Relaxed structures from a DFT study of CH3CH2C adsorbed on Al-terminated θ-CuAl2(001)

They can include metastable forms and reference structures, such as a clean host or a free molecule. Learned potentials proposed many of the starting structures, and made any amorphous part.

A slab (Al64C3Cu24H5), relaxed in rev-vdW-DF2 with the first 48 atoms held:
96
Lattice="12.0884 0 0 0 12.0884 0 0 0 25" pbc="T T F"
Al 3.979 0.957 6
Al 10.023 0.957 6
Al 0.957 2.065 6
Al 7.001 2.065 6
Al 5.088 3.979 6
Al 11.132 3.979 6
Al 2.065 5.088 6
Al 8.11 5.088 6
Al 3.979 7.001 6
Al 10.023 7.001 6
Al 0.957 8.11 6
Al 7.001 8.11 6
Al 5.088 10.023 6
Al 11.132 10.023 6
Al 2.065 11.132 6
Al 8.11 11.132 6
Cu 0 0 7.218
Cu 6.044 0 7.218
Cu 3.022 3.022 7.218
Cu 9.066 3.022 7.218
Cu 0 6.044 7.218
Cu 6.044 6.044 7.218
Cu 3.022 9.066 7.218
Cu 9.066 9.066 7.218
Al 2.065 0.957 8.435
Al 8.11 0.957 8.435
Al 5.088 2.065 8.435
Al 11.132 2.065 8.435
Al 0.957 3.979 8.435
Al 7.001 3.979 8.435
Al 3.979 5.088 8.435
Al 10.023 5.088 8.435
Al 2.065 7.001 8.435
Al 8.11 7.001 8.435
Al 5.088 8.11 8.435
Al 11.132 8.11 8.435
Al 0.957 10.023 8.435
Al 7.001 10.023 8.435
Al 3.979 11.132 8.435
Al 10.023 11.132 8.435
Cu 0 0 9.653
Cu 6.044 0 9.653
Cu 3.022 3.022 9.653
Cu 9.066 3.022 9.653
Cu 0 6.044 9.653
Cu 6.044 6.044 9.653
Cu 3.022 9.066 9.653
Cu 9.066 9.066 9.653
Al 10.001 0.934 10.802
Al 0.948 2.092 10.821
Al 7 2.084 10.784
Al 5.106 3.978 10.783
Al 11.127 3.994 10.82
Al 2.064 5.084 10.829
Al 3.955 6.978 10.802
Al 9.994 6.972 10.849
Al 0.951 8.117 10.825
Al 7.016 8.105 10.819
Al 5.114 10.014 10.822
Al 11.14 10.017 10.824
Al 8.107 11.13 10.829
Al 2.091 11.157 10.801
Al 3.999 0.976 10.879
Al 8.099 5.076 10.874
Cu 12.079 0.015 12.115
Cu 9.063 3.012 12.08
Cu 6.034 6.043 12.078
Cu 3.036 9.057 12.116
Cu 6.04 0.052 12.16
Cu 3.074 3.018 12.159
Cu 12.068 6.051 12.152
Cu 9.073 9.046 12.151
Al 2.086 0.921 13.107
Al 8.132 0.972 13.128
Al 11.139 2.095 13.099
Al 5.413 2.391 13.074
Al 0.936 3.939 13.118
Al 3.998 5.107 13.13
Al 2.118 6.952 13.103
Al 5.117 8.119 13.098
Al 11.226 8.204 13.081
Al 6.962 10.004 13.119
Al 0.984 10.051 13.124
Al 3.942 11.153 13.106
Al 9.977 11.181 13.104
Al 10.092 5.001 13.215
Al 8.02 7.074 13.216
Al 7.311 4.295 13.489
C 8.592 5.575 14.411
C 8.755 5.745 15.922
H 10.802 6.505 15.946
H 9.556 7.777 15.933
C 9.807 6.78 16.334
H 9.02 4.774 16.382
H 7.786 6.029 16.374
H 9.884 6.866 17.429

A slab (Al64C3Cu24H5), relaxed in rev-vdW-DF2 with the first 48 atoms held:
96
Lattice="12.0884 0 0 0 12.0884 0 0 0 25" pbc="T T F"
Al 3.979 0.957 6
Al 10.023 0.957 6
Al 0.957 2.065 6
Al 7.001 2.065 6
Al 5.088 3.979 6
Al 11.132 3.979 6
Al 2.065 5.088 6
Al 8.11 5.088 6
Al 3.979 7.001 6
Al 10.023 7.001 6
Al 0.957 8.11 6
Al 7.001 8.11 6
Al 5.088 10.023 6
Al 11.132 10.023 6
Al 2.065 11.132 6
Al 8.11 11.132 6
Cu 0 0 7.218
Cu 6.044 0 7.218
Cu 3.022 3.022 7.218
Cu 9.066 3.022 7.218
Cu 0 6.044 7.218
Cu 6.044 6.044 7.218
Cu 3.022 9.066 7.218
Cu 9.066 9.066 7.218
Al 2.065 0.957 8.435
Al 8.11 0.957 8.435
Al 5.088 2.065 8.435
Al 11.132 2.065 8.435
Al 0.957 3.979 8.435
Al 7.001 3.979 8.435
Al 3.979 5.088 8.435
Al 10.023 5.088 8.435
Al 2.065 7.001 8.435
Al 8.11 7.001 8.435
Al 5.088 8.11 8.435
Al 11.132 8.11 8.435
Al 0.957 10.023 8.435
Al 7.001 10.023 8.435
Al 3.979 11.132 8.435
Al 10.023 11.132 8.435
Cu 0 0 9.653
Cu 6.044 0 9.653
Cu 3.022 3.022 9.653
Cu 9.066 3.022 9.653
Cu 0 6.044 9.653
Cu 6.044 6.044 9.653
Cu 3.022 9.066 9.653
Cu 9.066 9.066 9.653
Al 10 0.936 10.8
Al 0.949 2.091 10.819
Al 7 2.085 10.782
Al 5.107 3.977 10.782
Al 11.129 3.992 10.82
Al 2.064 5.082 10.83
Al 3.955 6.977 10.799
Al 9.994 6.974 10.845
Al 0.95 8.116 10.828
Al 7.015 8.105 10.817
Al 5.114 10.014 10.821
Al 11.139 10.016 10.827
Al 8.106 11.133 10.83
Al 2.091 11.157 10.801
Al 3.999 0.977 10.88
Al 8.097 5.078 10.875
Cu 12.079 0.014 12.114
Cu 9.063 3.019 12.08
Cu 6.034 6.042 12.077
Cu 3.036 9.057 12.116
Cu 6.04 0.054 12.16
Cu 3.077 3.016 12.159
Cu 12.071 6.05 12.155
Cu 9.073 9.05 12.153
Al 2.085 0.922 13.107
Al 8.129 0.983 13.131
Al 11.138 2.094 13.097
Al 5.418 2.394 13.075
Al 0.938 3.932 13.118
Al 4.001 5.104 13.131
Al 2.124 6.948 13.101
Al 5.113 8.115 13.097
Al 11.222 8.2 13.088
Al 0.982 10.048 13.121
Al 6.957 10.004 13.116
Al 3.941 11.154 13.106
Al 9.971 11.192 13.1
Al 10.076 5.026 13.193
Al 7.999 7.094 13.225
Al 7.316 4.302 13.501
C 8.594 5.603 14.407
C 8.811 5.761 15.911
H 9.529 6.577 16.12
H 10.29 4.177 16.168
H 8.612 3.647 16.416
H 7.866 6.068 16.399
C 9.315 4.48 16.585
H 9.435 4.612 17.671
